Relaxed structures: Pm-3m PrCd(100) on I41md NbP(001)

4 cells of PrCd(100) on 5 of NbP(001), with [001] along [2-10]; the film is strained by −3.2% and −3.2% in the plane and +6.0% along its normal. The learned potential PET-MAD placed the film on the substrate, for up to three pairs of terminations. DFT then relaxed up to 6 Å on each side of the interface, with the rest of the substrate held and the rest of the film rigid, and the same atoms of each slab alone.

The interface (12 Cd, 25 Nb, 25 P and 12 Pr atoms), relaxed in r2SCAN+rVV10:
74
Lattice="3.3343 6.6686 0 -6.6686 3.3343 0 0 0 38.4" pbc="T T F"
P -1.667 1.659 6.651
P -5.001 4.993 6.651
P -1.666 4.993 6.651
P 1.668 4.993 6.651
P -1.666 8.327 6.651
Nb -3.331 3.326 7.534
Nb 0.003 3.326 7.534
Nb -3.331 6.66 7.534
Nb 0.003 6.66 7.534
Nb -3.331 9.994 7.534
P 0.002 1.66 9.47
P -3.333 4.994 9.47
P 0.002 4.994 9.47
P -3.333 8.328 9.47
P 0.002 8.328 9.47
Nb -5 3.328 10.436
Nb -1.666 3.328 10.436
Nb -5 6.662 10.436
Nb -1.666 6.662 10.436
Nb 1.668 6.662 10.436
P 0 0 12.326
P -3.334 3.334 12.326
P 0 3.334 12.326
P -3.334 6.669 12.326
P 0 6.669 12.326
Nb -1.667 1.667 13.269
Nb -5.002 5.002 13.269
Nb -1.667 5.002 13.269
Nb 1.667 5.002 13.269
Nb -1.667 8.336 13.269
P -5 3.332 15.165
P -1.668 3.334 15.164
P 1.664 3.337 15.165
P -1.661 6.671 15.17
P 1.66 6.666 15.17
Nb -0.011 1.662 16.102
Nb -3.325 5.006 16.101
Nb 0 5.003 16.125
Nb -3.335 8.336 16.131
Nb -0.001 8.335 16.126
P -5.002 5.002 18.005
P -1.673 1.632 18.071
P -1.663 5.037 18.069
P 1.656 5.043 18.076
P -1.658 8.297 18.076
Nb -6.638 3.323 18.845
Nb -3.317 3.343 18.816
Nb -0.018 3.327 18.816
Nb -3.367 6.683 18.843
Nb -0.002 6.668 18.969
Pr -1.124 1.53 21.248
Pr 1.45 4.636 21.229
Pr -1.471 8.692 21.227
Pr -2.241 5.141 21.25
Cd -5.021 4.999 23.478
Cd -0.005 6.669 23.45
Cd -3.349 8.36 23.745
Cd -1.673 3.34 23.757
Pr -0.84 0.798 25.547
Pr -2.521 5.892 25.533
Pr -4.147 2.534 25.573
Pr 0.793 4.146 25.576
Cd -1.679 3.341 27.593
Cd -5.013 5.008 27.593
Cd -0.012 6.676 27.593
Cd -3.346 8.343 27.593
Pr -0.848 0.832 29.682
Pr -4.182 2.499 29.682
Pr 0.819 4.166 29.682
Pr -2.515 5.833 29.682
Cd -1.679 3.333 31.667
Cd -5.013 5 31.667
Cd -0.012 6.667 31.667
Cd -3.346 8.334 31.667

The strained slab of Pm-3m PrCd(100) alone (12 Cd and 12 Pr atoms), relaxed in r2SCAN+rVV10:
24
Lattice="3.3343 6.6686 0 -6.6686 3.3343 0 0 0 24" pbc="T T F"
Pr -0.844 0.849 7.076
Pr -4.178 2.516 7.076
Pr 0.824 4.184 7.076
Pr -2.511 5.851 7.076
Cd -1.677 3.351 8.978
Cd -5.012 5.018 8.978
Cd -0.01 6.685 8.978
Cd -3.344 8.352 8.978
Pr -0.844 0.851 11.024
Pr -4.178 2.518 11.024
Pr 0.823 4.185 11.024
Pr -2.511 5.852 11.024
Cd -1.678 3.351 13.063
Cd -5.012 5.018 13.063
Cd -0.011 6.685 13.063
Cd -3.345 8.352 13.063
Pr -0.847 0.841 15.153
Pr -4.181 2.508 15.153
Pr 0.82 4.175 15.153
Pr -2.514 5.843 15.153
Cd -1.678 3.343 17.137
Cd -5.012 5.01 17.137
Cd -0.011 6.677 17.137
Cd -3.345 8.344 17.137

The interface (12 Cd, 25 Nb, 25 P and 12 Pr atoms), relaxed in r2SCAN+rVV10:
74
Lattice="3.3343 6.6686 0 -6.6686 3.3343 0 0 0 38.4" pbc="T T F"
P -1.667 1.659 6.946
P -5.001 4.993 6.946
P -1.666 4.993 6.946
P 1.668 4.993 6.946
P -1.666 8.327 6.946
Nb -3.331 3.326 7.829
Nb 0.003 3.326 7.829
Nb -3.331 6.66 7.829
Nb 0.003 6.66 7.829
Nb -3.331 9.994 7.829
P 0.002 1.66 9.766
P -3.333 4.994 9.766
P 0.002 4.994 9.766
P -3.333 8.328 9.766
P 0.002 8.328 9.766
Nb -5 3.328 10.732
Nb -1.666 3.328 10.732
Nb -5 6.662 10.732
Nb -1.666 6.662 10.732
Nb 1.668 6.662 10.732
P 0 0 12.622
P -3.334 3.334 12.622
P 0 3.334 12.622
P -3.334 6.669 12.622
P 0 6.669 12.622
Nb -1.667 1.667 13.565
Nb -5.002 5.002 13.565
Nb -1.667 5.002 13.565
Nb 1.667 5.002 13.565
Nb -1.667 8.336 13.565
P -4.999 3.34 15.464
P -1.668 3.335 15.462
P 1.663 3.33 15.464
P -1.676 6.669 15.455
P 1.674 6.67 15.455
Nb -3.327 1.666 16.396
Nb 0.013 1.664 16.432
Nb -3.349 5.005 16.432
Nb -0.009 5.003 16.395
Nb -3.335 8.336 16.391
P -1.654 1.639 18.309
P -1.683 5.034 18.309
P 1.641 4.989 18.292
P -1.644 8.353 18.292
P -5.003 5.003 18.443
Nb -0.001 6.671 19.134
Nb -3.286 3.339 19.223
Nb -0.051 3.333 19.222
Nb -3.347 6.749 19.221
Nb -3.325 9.926 19.221
Cd -1.562 1.349 21.143
Cd -1.775 5.324 21.142
Cd 1.332 4.902 21.155
Cd -1.338 8.441 21.155
Pr -5.003 5.007 21.866
Pr -1.675 3.338 23.483
Pr -0.004 6.673 23.516
Pr -3.339 8.351 23.484
Cd -0.563 0.933 25.227
Cd -4.269 2.785 25.225
Cd 0.926 3.891 25.215
Cd -2.78 5.754 25.222
Pr -1.671 3.343 27.324
Pr -5.006 5.01 27.324
Pr -0.004 6.677 27.324
Pr -3.339 8.344 27.324
Cd -0.838 0.839 29.476
Cd -4.172 2.506 29.476
Cd 0.83 4.173 29.476
Cd -2.505 5.84 29.476
Pr -1.671 3.334 31.433
Pr -5.006 5.002 31.433
Pr -0.004 6.669 31.433
Pr -3.338 8.336 31.433

The strained slab of Pm-3m PrCd(100) alone (12 Cd and 12 Pr atoms), relaxed in r2SCAN+rVV10:
24
Lattice="3.3343 6.6686 0 -6.6686 3.3343 0 0 0 24" pbc="T T F"
Cd -0.835 0.841 6.918
Cd -4.169 2.508 6.918
Cd 0.832 4.175 6.918
Cd -2.502 5.842 6.918
Pr -1.669 3.342 8.907
Pr -5.003 5.009 8.907
Pr -0.002 6.676 8.907
Pr -3.336 8.343 8.907
Cd -0.836 0.844 10.969
Cd -4.17 2.511 10.969
Cd 0.831 4.178 10.969
Cd -2.503 5.845 10.969
Pr -1.671 3.345 13.031
Pr -5.005 5.013 13.031
Pr -0.004 6.68 13.031
Pr -3.338 8.347 13.031
Cd -0.837 0.841 15.182
Cd -4.171 2.509 15.182
Cd 0.83 4.176 15.182
Cd -2.504 5.843 15.182
Pr -1.671 3.337 17.139
Pr -5.005 5.004 17.139
Pr -0.004 6.671 17.139
Pr -3.338 8.339 17.139
